Relaxed structures from a DFT study of these cases:
- bis(ethylcyclopentadienyl)ruthenium adsorbed on a full inhibitor layer of trimethoxy(propyl)silane (bound by Si(nPr)(OMe)3 + H* → SiC5H13O2* + CH4O; 2.5 per nm²) on amorphous HfO2 with 6.7 OH per nm²
- the reaction O-H* + Ru(EtCp)2 → O-Ru(EtCp)* + EtCpH (Ru(EtCp)2 = bis(ethylcyclopentadienyl)ruthenium) at a full inhibitor layer of trimethoxy(propyl)silane (bound by Si(nPr)(OMe)3 + H* → SiC5H13O2* + CH4O; 2.5 per nm²) on amorphous HfO2 with 6.7 OH per nm²
- the reaction [C5H13O2Si]* + Ru(EtCp)2 → EtCp* + [C5H13O2Si]Ru(EtCp)* (Ru(EtCp)2 = bis(ethylcyclopentadienyl)ruthenium) at a full inhibitor layer of trimethoxy(propyl)silane (bound by Si(nPr)(OMe)3 + H* → SiC5H13O2* + CH4O; 2.5 per nm²) on amorphous HfO2 with 6.7 OH per nm²
- bis(ethylcyclopentadienyl)ruthenium adsorbed on a full inhibitor layer of trimethoxy(propyl)silane (bound by Si(nPr)(OMe)3 + H* → SiC5H13O2* + CH4O; 2.5 per nm²), less one molecule per cell, on amorphous HfO2 with 6.7 OH per nm²
- the reaction O-H* + Ru(EtCp)2 → O-Ru(EtCp)* + EtCpH (Ru(EtCp)2 = bis(ethylcyclopentadienyl)ruthenium) at a full inhibitor layer of trimethoxy(propyl)silane (bound by Si(nPr)(OMe)3 + H* → SiC5H13O2* + CH4O; 2.5 per nm²), less one molecule per cell, on amorphous HfO2 with 6.7 OH per nm²
- the reaction O-[C5H13O2Si]* + Ru(EtCp)2 → O-Ru(EtCp)* + [C5H13O2Si]EtCp* (Ru(EtCp)2 = bis(ethylcyclopentadienyl)ruthenium) at a full inhibitor layer of trimethoxy(propyl)silane (bound by Si(nPr)(OMe)3 + H* → SiC5H13O2* + CH4O; 2.5 per nm²), less one molecule per cell, on amorphous HfO2 with 6.7 OH per nm²

They can include metastable forms and reference structures, such as a clean host or a free molecule. Learned potentials proposed many of the starting structures, and made any amorphous part.

A slab (C29H68Hf28O69RuSi3), relaxed in r2SCAN+rVV10 with the first 49 atoms held:
198
Lattice="11.0452 0 0 -0.3012 10.8186 0 0 0 35" pbc="T T F"
H 3.936 6.808 6
O 4.147 7.473 6.655
H 0.503 1.544 7.021
H 2.618 3.776 7.005
O 1.034 0.885 7.479
O 1.971 3.436 7.627
H 6.892 8.544 7.691
O 1.544 9.102 7.869
O 9.528 8.735 8.066
Hf 3.057 7.979 8.209
H 4.377 10.627 8.22
O 2.018 6.307 8.3
O 4.565 9.685 8.311
O 6.901 8.257 8.61
Hf -0.088 9.996 8.559
O 10.165 4.413 8.75
Hf 2.333 1.742 8.914
O 4.261 1.958 8.916
Hf 1.026 4.792 8.981
H 6.879 6.044 8.958
O 9.872 0.572 9.287
O 6.962 5.309 9.578
O 7.571 2.533 9.751
Hf 8.725 8.243 9.782
O 1.72 0.124 9.932
Hf 5.617 9.168 10.042
O 1.548 3.061 10.13
Hf 8.717 4.309 10.109
O 3.958 7.954 10.117
Hf 5.618 2.347 10.356
O 9.403 6.454 10.389
O 10.53 9.066 10.431
O 5.564 0.263 10.567
Hf 8.797 1.012 10.78
O 7.66 9.826 10.836
O 0.983 5.385 10.872
O 5.046 4.194 10.951
O 6.887 7.56 10.973
O 9.74 2.813 11.216
Hf 6.206 5.764 11.69
O 1.466 8.172 11.661
Hf 0.733 10.249 11.7
Hf -0.152 6.857 11.828
Hf 0.517 3.438 11.92
O 7.726 4.499 11.956
O 4.279 2.079 12.061
O 6.846 1.814 12.203
Hf 3.387 7.977 12.179
O 5.192 9.052 12.168
O 9.953 0.163 12.269
O 0.98 1.472 12.335
O 4.177 6.114 12.337
Hf 5.159 0.307 12.65
O 10.293 5.032 12.588
O 2.808 10.18 12.553
Hf 7.39 8.696 12.742
Hf 4.015 4.001 12.75
O 9.408 8.102 12.765
O 2.089 3.829 13.174
O 6.791 6.863 13.474
O 6.686 10.454 13.492
Hf 7.473 3.126 13.632
O 5.75 4.226 13.618
O 0.457 9.908 13.725
O 0.377 6.872 13.892
Hf 10.796 1.071 13.99
O -0.065 3.156 14.234
O 3.012 8.113 14.225
O 8.865 1.736 14.256
O 4.411 0.257 14.542
Hf 10.202 5.154 14.571
Hf 10.163 8.595 14.727
Hf 2.269 10.1 14.72
O 8.274 4.678 14.811
O 7.984 8.786 14.829
H 5.793 4.905 14.857
O 3.193 5.141 14.995
Hf 7.923 0.136 15.132
O 1.581 1.222 15.08
O 6.574 1.864 15.147
Hf 1.87 3.343 15.19
Hf 1.93 6.799 15.344
O 3.871 2.818 15.421
Hf 7.367 6.757 15.418
O 9.651 10.535 15.412
O 9.438 6.849 15.592
O 0.745 5.069 15.804
O 5.861 5.368 15.78
O 0.959 8.567 15.857
Hf 4.982 1.3 16.21
O 6.067 8.02 16.397
H 6.092 9.614 16.68
O 3.045 10.451 16.665
O 6.264 10.613 16.659
Hf 4.223 4.687 16.76
H 5.3 7.597 16.801
H 0.215 1.994 16.893
H 10.047 3.314 17.019
O 3.105 6.569 17.045
O 2.372 3.679 17.351
O 5.25 2.967 17.509
C 10.565 2.516 17.563
H 9.266 7.683 17.742
H -0.14 10.421 17.692
H 3.263 7.201 17.763
H 9.82 1.779 17.874
O 7.708 6.359 17.934
H 0.61 6.933 17.998
H 5.975 3.163 18.131
H 10.494 5.617 18.207
H 7.713 8.421 18.219
Si 2.969 10.283 18.256
O 5.131 5.59 18.391
C 8.376 7.564 18.357
O 4.529 0.524 18.547
O 0.179 3.009 18.711
C 0.23 6.194 18.711
H 0.248 9.047 18.677
C 0.119 10.133 18.714
Si 1.601 3.843 18.778
O 3.365 8.765 18.769
H 1.614 1.084 18.944
Si 6.602 5.635 18.988
C 1.729 0.012 19.114
O 7.078 4.057 19.154
O 1.274 5.386 19.2
H 9.156 4.197 19.259
H 9.061 10.139 19.312
H 8.677 7.493 19.403
H 5.927 10.711 19.538
H 8.454 2.611 19.608
H 10.83 6.73 19.555
C 5.392 0.584 19.672
H 3.482 2.623 19.7
C 8.32 3.686 19.74
C 10.033 10.485 19.675
H 10.275 0.75 19.817
H 5.773 1.604 19.76
H 1.798 8.226 20.045
C 2.888 8.21 20.003
H 3.221 7.173 20.051
H 5.455 8.115 20.1
C 2.672 3.203 20.16
H 1.588 10.732 20.198
H 3.836 4.985 20.502
H 4.853 0.335 20.591
H 7.08 8.545 20.558
C 6.675 6.42 20.678
H 10.201 10.041 20.661
H 2.086 2.492 20.752
H 8.331 3.908 20.811
C 6.246 7.887 20.82
H 3.291 8.758 20.859
H 10.541 2.985 21.11
C 3.266 4.262 21.094
H 7.652 6.259 21.154
H 5.979 5.792 21.253
H 10.325 5.637 21.535
H 2.458 4.819 21.575
H 4.997 3.103 21.675
H 8.803 1.259 21.86
H 7.046 1.149 21.966
C 10.865 3.514 21.994
C 4.17 3.641 22.149
H 7.723 10.51 22.13
C 10.762 4.921 22.215
C 5.774 8.22 22.23
H 5.466 9.265 22.32
C 7.981 0.754 22.371
H 4.926 7.591 22.515
H 7.031 3.453 22.582
H 1.761 1.288 22.663
H 0.064 0.877 22.76
H 3.619 2.923 22.764
H 4.598 4.39 22.821
H 6.571 8.047 22.959
C 0.483 2.922 23.115
C 0.845 1.475 23.241
C 7.532 3.522 23.534
C 0.315 5.21 23.478
Ru 9.67 3.866 23.783
C 8.066 0.981 23.876
H 0.399 6.185 23.934
C 0.787 3.981 24.032
H 7.4 5.708 23.994
H 8.958 0.49 24.277
C 8.096 2.426 24.265
C 7.724 4.721 24.285
H 7.209 0.498 24.364
C 1.057 1.008 24.675
H 0.962 10.756 24.71
H 1.287 3.872 24.983
H 1.902 1.522 25.136
H 0.172 1.211 25.281
C 8.637 2.967 25.476
C 8.409 4.378 25.49
H 9.13 2.398 26.251
H 8.702 5.061 26.272

A slab (C29H68Hf28O69RuSi3), relaxed in r2SCAN+rVV10 with the first 49 atoms held:
198
Lattice="11.0452 0 0 -0.3012 10.8186 0 0 0 35" pbc="T T F"
H 3.936 6.808 6
O 4.147 7.473 6.655
H 0.503 1.544 7.021
H 2.618 3.776 7.005
O 1.034 0.885 7.479
O 1.971 3.436 7.627
H 6.892 8.544 7.691
O 1.544 9.102 7.87
O 9.528 8.735 8.066
Hf 3.057 7.979 8.209
H 4.377 10.627 8.22
O 2.018 6.307 8.3
O 4.565 9.685 8.311
O 6.901 8.257 8.61
Hf -0.088 9.996 8.559
O 10.165 4.413 8.75
Hf 2.333 1.742 8.914
O 4.261 1.958 8.916
Hf 1.026 4.792 8.981
H 6.879 6.044 8.958
O 9.872 0.572 9.287
O 6.962 5.309 9.578
O 7.571 2.533 9.751
Hf 8.725 8.243 9.782
O 1.72 0.124 9.932
Hf 5.617 9.168 10.042
O 1.548 3.061 10.13
Hf 8.717 4.309 10.109
O 3.958 7.954 10.117
Hf 5.618 2.347 10.356
O 9.403 6.454 10.389
O 10.53 9.066 10.431
O 5.564 0.263 10.567
Hf 8.797 1.012 10.78
O 7.66 9.826 10.836
O 0.983 5.385 10.872
O 5.046 4.194 10.951
O 6.887 7.56 10.973
O 9.74 2.813 11.216
Hf 6.206 5.764 11.69
O 1.466 8.172 11.661
Hf 0.733 10.249 11.7
Hf -0.152 6.857 11.828
Hf 0.517 3.438 11.92
O 7.726 4.499 11.956
O 4.279 2.079 12.061
O 6.846 1.814 12.203
Hf 3.387 7.977 12.179
O 5.192 9.052 12.168
O 9.954 0.166 12.27
O 0.981 1.473 12.338
O 4.172 6.112 12.332
O 10.287 5.028 12.578
O 2.81 10.174 12.557
Hf 5.164 0.309 12.652
Hf 4.006 4.004 12.731
Hf 7.38 8.689 12.749
O 9.408 8.103 12.763
O 2.087 3.812 13.186
O 6.784 6.865 13.484
O 6.678 10.452 13.501
Hf 7.464 3.125 13.641
O 5.735 4.212 13.606
O 0.458 9.917 13.721
O 0.386 6.86 13.884
Hf 10.795 1.073 13.994
O -0.072 3.158 14.233
O 3.019 8.102 14.23
O 8.859 1.732 14.265
O 4.403 0.275 14.542
Hf 10.201 5.154 14.558
Hf 10.158 8.599 14.711
Hf 2.271 10.088 14.712
O 8.277 4.673 14.818
H 5.745 4.964 14.81
O 7.971 8.786 14.827
O 3.176 5.129 15.01
Hf 7.919 0.133 15.142
O 1.568 1.228 15.101
O 6.563 1.86 15.146
Hf 1.862 3.344 15.202
Hf 1.923 6.793 15.363
O 9.648 10.529 15.41
O 3.851 2.823 15.482
Hf 7.389 6.759 15.455
O 9.451 6.861 15.566
O 5.81 5.423 15.727
O 0.732 5.06 15.81
O 0.969 8.569 15.821
Hf 4.974 1.302 16.218
O 6.264 7.99 16.641
O 3.06 10.421 16.66
O 6.275 10.639 16.696
H 10.478 3.062 16.804
Hf 4.232 4.703 16.763
H 6.169 9.644 16.813
O 3.095 6.556 17.07
H 5.592 7.548 17.174
H 10.968 1.422 17.29
O 2.362 3.707 17.423
O 5.286 2.991 17.502
H 9.653 4.94 17.475
H 0.133 9.859 17.499
C 10.511 2.353 17.639
O 7.846 5.939 17.709
H 3.312 7.233 17.726
H 9.476 2.15 17.929
H 9.791 6.63 17.98
C 9.216 5.714 18.1
H 5.982 3.129 18.165
Si 2.995 10.255 18.248
O 5.253 5.638 18.33
O 4.454 0.606 18.538
H 0.587 8.616 18.609
C 0.269 9.665 18.562
O 3.551 8.781 18.745
O 0.157 2.878 18.758
Si 1.531 3.789 18.808
H 9.223 9.198 18.797
H 1.392 0.816 18.892
Si 6.73 5.547 18.909
O 1.114 5.357 19.127
H 9.268 5.384 19.138
C 1.377 10.596 19.08
H 9.935 0.043 19.214
O 7.03 3.967 19.324
C 9.981 9.826 19.272
H 6.26 0.283 19.474
H 7.414 8.557 19.634
C 5.288 0.74 19.679
H 5.72 8.207 19.764
H 5.415 1.802 19.893
H 8.887 3.237 19.91
H 4.447 3.892 19.989
H 3.659 7.184 20.011
C 3.196 8.172 19.988
H 2.75 2.111 20.12
H 2.114 8.053 20.069
H 1.481 10.519 20.171
C 2.449 3.148 20.303
C 7.897 3.451 20.322
H 0.033 6.656 20.28
C 6.673 8.08 20.281
H 10.039 9.559 20.332
C 0.553 5.698 20.381
C 6.997 6.59 20.424
H 4.837 0.254 20.551
H 7.474 2.522 20.707
H 10.872 4.951 20.73
C 3.667 3.958 20.752
H 3.413 5.023 20.809
H 8.017 6.476 20.814
H 3.563 8.758 20.836
H 10.817 1.661 20.903
H 1.717 3.096 21.123
H 8.628 0.121 21.202
H 8.006 4.146 21.161
H 1.327 5.805 21.151
H 6.343 6.154 21.194
C 6.633 8.773 21.638
H 6.34 9.822 21.558
C 10.219 1.575 21.799
H 0.931 9.16 21.814
C 9.055 0.763 21.955
H 4.512 2.448 22.065
C 4.226 3.504 22.096
H 7.611 8.743 22.129
H 2.783 0.557 22.345
H 5.916 8.279 22.301
H 5.112 4.078 22.382
C 0.629 9.37 22.829
H 3.48 3.617 22.888
C 10.431 2.264 23.032
H 9.893 8.039 23.109
H 0.19 2.956 23.245
H 3.857 9.432 23.208
C 8.551 0.955 23.278
Ru 10.567 0.122 23.383
C 2.791 0.29 23.407
H 4.961 0.161 23.491
C 10.569 8.778 23.512
H 7.678 0.472 23.694
C 1.27 10.3 23.711
C 3.787 10.376 23.751
H 2.743 1.235 23.955
C 9.405 1.883 23.958
C 10.526 9.328 24.83
H 3.837 10.148 24.817
C 0.557 10.259 24.955
C 9.219 2.439 25.335
H 8.594 3.339 25.266
H 9.809 9.074 25.596
H 10.191 2.772 25.709
H 1.098 0.023 25.832
H 7.594 1.157 25.999
C 8.591 1.463 26.322
H 9.204 0.565 26.41
H 8.493 1.916 27.309

A slab (C29H68Hf28O69RuSi3), relaxed in r2SCAN+rVV10 with the first 49 atoms held:
198
Lattice="11.0452 0 0 -0.3012 10.8186 0 0 0 35" pbc="T T F"
H 3.936 6.808 6
O 4.147 7.473 6.655
H 0.503 1.544 7.021
H 2.618 3.776 7.005
O 1.034 0.885 7.479
O 1.971 3.436 7.627
H 6.892 8.544 7.691
O 1.544 9.102 7.869
O 9.528 8.735 8.066
Hf 3.057 7.979 8.209
H 4.377 10.627 8.22
O 2.018 6.307 8.3
O 4.565 9.685 8.311
O 6.901 8.257 8.61
Hf -0.088 9.996 8.559
O 10.165 4.413 8.75
Hf 2.333 1.742 8.914
O 4.261 1.958 8.916
Hf 1.026 4.792 8.981
H 6.879 6.044 8.958
O 9.872 0.572 9.287
O 6.962 5.309 9.578
O 7.571 2.533 9.751
Hf 8.725 8.243 9.782
O 1.72 0.124 9.932
Hf 5.617 9.168 10.042
O 1.548 3.061 10.13
Hf 8.717 4.309 10.109
O 3.958 7.954 10.117
Hf 5.618 2.347 10.356
O 9.403 6.454 10.389
O 10.53 9.066 10.431
O 5.564 0.263 10.567
Hf 8.797 1.012 10.78
O 7.66 9.826 10.836
O 0.983 5.385 10.872
O 5.046 4.194 10.951
O 6.887 7.56 10.973
O 9.74 2.813 11.216
Hf 6.206 5.764 11.69
O 1.466 8.172 11.661
Hf 0.733 10.249 11.7
Hf -0.152 6.857 11.828
Hf 0.517 3.438 11.92
O 7.726 4.499 11.956
O 4.279 2.079 12.061
O 6.846 1.814 12.203
Hf 3.387 7.977 12.179
O 5.192 9.052 12.168
O 9.954 0.161 12.269
O 0.978 1.472 12.332
O 4.175 6.114 12.336
O 10.292 5.03 12.588
O 2.81 10.18 12.553
Hf 5.16 0.307 12.651
Hf 4.013 4.002 12.746
Hf 7.39 8.697 12.742
O 9.407 8.102 12.763
O 2.089 3.823 13.179
O 6.79 6.863 13.473
O 6.686 10.454 13.492
Hf 7.47 3.125 13.634
O 5.746 4.224 13.618
O 0.457 9.906 13.724
O 0.377 6.87 13.892
Hf 10.797 1.071 13.989
O -0.064 3.155 14.238
O 3.009 8.11 14.225
O 8.865 1.736 14.251
O 4.414 0.261 14.546
Hf 10.2 5.152 14.571
Hf 10.163 8.596 14.726
Hf 2.27 10.102 14.716
O 8.273 4.675 14.814
O 7.985 8.788 14.829
H 5.787 4.91 14.858
O 3.188 5.136 15.003
Hf 7.924 0.138 15.132
O 1.589 1.221 15.067
O 6.575 1.866 15.15
Hf 1.87 3.345 15.196
Hf 1.925 6.8 15.347
O 3.868 2.817 15.443
Hf 7.363 6.761 15.418
O 9.652 10.537 15.413
O 9.435 6.848 15.583
O 0.74 5.066 15.809
O 5.856 5.376 15.779
O 0.951 8.563 15.859
Hf 4.985 1.303 16.217
O 6.061 8.03 16.39
H 6.095 9.616 16.679
O 3.032 10.436 16.66
O 6.269 10.615 16.661
Hf 4.223 4.691 16.768
H 5.298 7.609 16.8
H 10.312 3.075 16.885
H 0.451 1.743 17.055
O 3.093 6.568 17.052
O 2.383 3.685 17.373
O 5.275 2.982 17.513
C 10.74 2.341 17.577
H 9.336 7.618 17.727
H 3.27 7.211 17.755
H -0.141 10.306 17.759
H 9.94 1.659 17.874
O 7.707 6.379 17.904
H 5.994 3.199 18.133
H 0.667 6.914 18.103
H 7.81 8.442 18.15
H 10.556 5.581 18.21
Si 2.974 10.264 18.249
C 8.427 7.557 18.322
O 5.13 5.611 18.39
O 4.517 0.534 18.515
H 9.041 4.086 18.488
O 0.219 2.964 18.734
Si 1.639 3.807 18.818
C 0.258 6.148 18.771
O 3.407 8.755 18.755
H 0.278 8.97 18.783
C 0.138 10.055 18.786
H 1.605 1.03 19.003
Si 6.603 5.686 18.982
C 1.444 10.775 19.147
O 7.098 4.118 19.205
O 1.287 5.333 19.281
C 8.475 3.785 19.367
H 8.695 7.493 19.375
H 9.089 10.057 19.418
H 8.554 2.705 19.493
H 5.917 10.75 19.519
C 5.384 0.627 19.635
H 10.809 6.648 19.61
H 5.762 1.648 19.686
H 3.474 2.506 19.734
C 10.063 10.426 19.753
H 10.293 0.694 19.859
H 3.341 7.164 20.044
H 1.87 8.151 20.039
C 2.96 8.184 19.995
H 5.502 8.237 20.018
C 2.715 3.152 20.188
H 1.64 10.662 20.223
H 8.9 4.266 20.255
H 4.079 4.795 20.474
H 7.133 8.642 20.471
H 4.847 0.411 20.565
C 6.68 6.529 20.641
C 6.285 8.009 20.745
H 2.095 2.503 20.815
H 3.34 8.754 20.846
H 10.254 10.017 20.75
C 3.395 4.195 21.081
H 7.656 6.358 21.114
H 5.974 5.936 21.239
H 10.727 2.781 21.257
H 7.156 1.698 21.373
H 2.642 4.883 21.473
H 0.009 5.409 21.713
H 7.627 0.039 21.758
H 8.826 1.344 21.786
H 4.909 2.858 21.88
C 7.791 1.087 22.016
H 7.255 3.95 22.044
C 5.818 8.385 22.147
C -0.029 3.224 22.199
C 4.143 3.551 22.241
H 5.49 9.427 22.203
H 2.041 0.698 22.336
C 0.14 4.623 22.442
H 4.985 7.752 22.463
H 10.626 0.564 22.903
H 3.452 2.986 22.872
H 4.642 4.292 22.871
H 6.622 8.255 22.877
C 7.557 3.941 23.081
C 1.692 0.449 23.341
C 0.262 2.513 23.41
H 1.391 10.18 23.444
C 7.49 1.352 23.485
H 7.798 6.12 23.547
C 0.297 1.027 23.588
H 6.442 1.098 23.693
Ru 9.623 3.847 23.744
C 0.541 4.788 23.804
C 7.733 2.772 23.892
C 7.84 5.093 23.878
H 2.415 0.858 24.049
H 8.095 0.695 24.117
H 0.742 5.727 24.298
C 0.617 3.49 24.399
H 11.015 0.776 24.601
C 8.134 3.219 25.193
C 8.202 4.647 25.186
H 0.886 3.275 25.423
H 8.358 2.576 26.033
H 8.486 5.275 26.016

A slab (C24H56Hf28O67RuSi2), relaxed in r2SCAN+rVV10 with the first 49 atoms held:
178
Lattice="11.0452 0 0 -0.3012 10.8186 0 0 0 32.5" pbc="T T F"
H 3.936 6.808 6
O 4.147 7.473 6.655
H 0.503 1.544 7.021
H 2.618 3.776 7.005
O 1.034 0.885 7.479
O 1.971 3.436 7.627
H 6.892 8.544 7.691
O 1.544 9.102 7.869
O 9.528 8.735 8.066
Hf 3.057 7.979 8.209
H 4.377 10.627 8.22
O 2.018 6.307 8.3
O 4.565 9.685 8.312
O 6.901 8.257 8.61
Hf -0.088 9.996 8.559
O 10.165 4.413 8.75
Hf 2.333 1.742 8.914
O 4.261 1.958 8.916
Hf 1.026 4.792 8.981
H 6.879 6.044 8.958
O 9.872 0.572 9.287
O 6.962 5.309 9.578
O 7.571 2.533 9.751
Hf 8.725 8.243 9.782
O 1.72 0.124 9.932
Hf 5.617 9.168 10.042
O 1.548 3.061 10.13
Hf 8.717 4.309 10.109
O 3.958 7.954 10.117
Hf 5.618 2.347 10.356
O 9.403 6.454 10.389
O 10.53 9.066 10.431
O 5.564 0.263 10.567
Hf 8.797 1.012 10.78
O 7.66 9.826 10.836
O 0.983 5.385 10.872
O 5.046 4.194 10.951
O 6.887 7.56 10.973
O 9.74 2.813 11.216
Hf 6.206 5.764 11.69
O 1.466 8.172 11.661
Hf 0.733 10.249 11.7
Hf -0.152 6.857 11.828
Hf 0.517 3.438 11.92
O 7.726 4.499 11.956
O 4.279 2.079 12.061
O 6.846 1.814 12.203
Hf 3.387 7.977 12.179
O 5.192 9.052 12.168
O 9.964 0.167 12.263
O 0.986 1.479 12.345
O 4.174 6.117 12.33
Hf 5.163 0.307 12.648
O 10.295 5.03 12.59
O 2.81 10.177 12.556
Hf 4.006 4.003 12.73
O 9.413 8.1 12.77
Hf 7.384 8.685 12.751
O 2.083 3.848 13.174
O 6.786 6.864 13.48
O 6.682 10.451 13.495
Hf 7.465 3.131 13.631
O 5.74 4.22 13.593
O 0.458 9.913 13.724
O 0.39 6.861 13.899
Hf 10.795 1.073 13.996
O 8.859 1.732 14.245
O 3.016 8.114 14.241
O -0.071 3.158 14.253
O 4.409 0.276 14.539
Hf 10.207 5.146 14.573
Hf 10.157 8.6 14.728
Hf 2.269 10.1 14.717
O 8.272 4.686 14.801
H 5.71 4.992 14.788
O 7.971 8.777 14.83
O 3.175 5.179 15.009
Hf 7.923 0.134 15.133
O 1.57 1.228 15.099
O 6.578 1.867 15.151
Hf 1.872 3.336 15.19
O 3.876 2.838 15.426
Hf 7.4 6.733 15.449
Hf 1.911 6.81 15.363
O 9.644 10.531 15.4
O 9.461 6.856 15.593
O 5.775 5.452 15.701
O 0.73 5.064 15.837
O 0.96 8.591 15.852
Hf 4.98 1.32 16.2
O 6.337 7.943 16.709
O 3.061 10.458 16.656
O 6.275 10.632 16.679
Hf 4.211 4.725 16.761
H 6.177 9.645 16.819
O 2.943 6.5 17.18
H 5.664 7.489 17.234
O 2.362 3.676 17.298
H 9.077 4.054 17.304
O 5.26 3.022 17.493
H 9.863 5.65 17.517
H 0.069 10.182 17.492
H 1.708 4.312 17.611
O 7.802 5.659 17.62
H 3.187 7.18 17.823
C 9.06 5 17.854
H 10.179 1.421 18.138
H 5.861 3.121 18.249
Si 2.908 10.442 18.247
H 1.669 1.393 18.342
O 5.22 5.698 18.319
O 4.52 0.626 18.517
C 0.055 10.498 18.536
H 8.944 10.797 18.552
C 10.161 0.533 18.779
C 1.657 0.425 18.864
H 9.201 4.79 18.914
Si 6.7 5.534 18.887
O 3.192 8.953 18.886
H 0.991 5.933 19.006
H 7.621 8.432 18.973
H -0.008 9.576 19.129
H 6.448 0.428 19.18
H 0.747 3.239 19.194
O 6.865 3.983 19.463
C 5.454 0.634 19.585
H 6.024 8.438 19.664
H 10.103 0.874 19.818
H 1.71 0.671 19.932
C 0.622 5.38 19.861
C 7.072 8.208 19.892
C 0.486 3.96 19.954
H 5.448 1.611 20.071
H 4.103 3.384 20.09
C 7.211 6.718 20.226
H 2.411 7.554 20.184
C 2.818 8.567 20.206
H 4.91 10.684 20.323
H 7.849 2.54 20.527
H 4.244 6.022 20.462
H 8.26 6.507 20.478
H 2.066 9.24 20.628
C 7.457 3.55 20.674
H 7.485 10.158 20.783
H 3.699 8.569 20.856
C 3.881 3.897 21.016
H 8.288 4.193 20.974
C 7.57 9.097 21.027
C 0.174 5.939 21.098
H 6.638 6.484 21.133
C -0.038 3.65 21.245
C 3.947 5.309 21.215
H 8.623 8.894 21.239
H 0.143 6.99 21.346
H 3.122 1.306 21.541
H 6.712 3.533 21.476
Ru 1.89 4.637 21.461
H 10.795 2.657 21.611
H 7.008 8.914 21.948
C 10.814 4.873 21.967
C 3.419 3.288 22.229
H 5.444 1.427 22.529
C 3.305 1.82 22.489
C 3.53 5.586 22.552
H 3.474 6.561 23.012
H 2.436 1.625 23.124
C 4.564 1.253 23.151
C 3.207 4.342 23.178
H 9.134 5.27 23.197
H 4.473 0.177 23.314
C 10.2 5.035 23.321
H 9.813 2.951 23.795
H 10.646 5.907 23.807
H 4.743 1.729 24.116
C 10.34 3.81 24.215
H 2.876 4.213 24.198
H 0.345 3.536 24.328
H 9.922 4.001 25.204
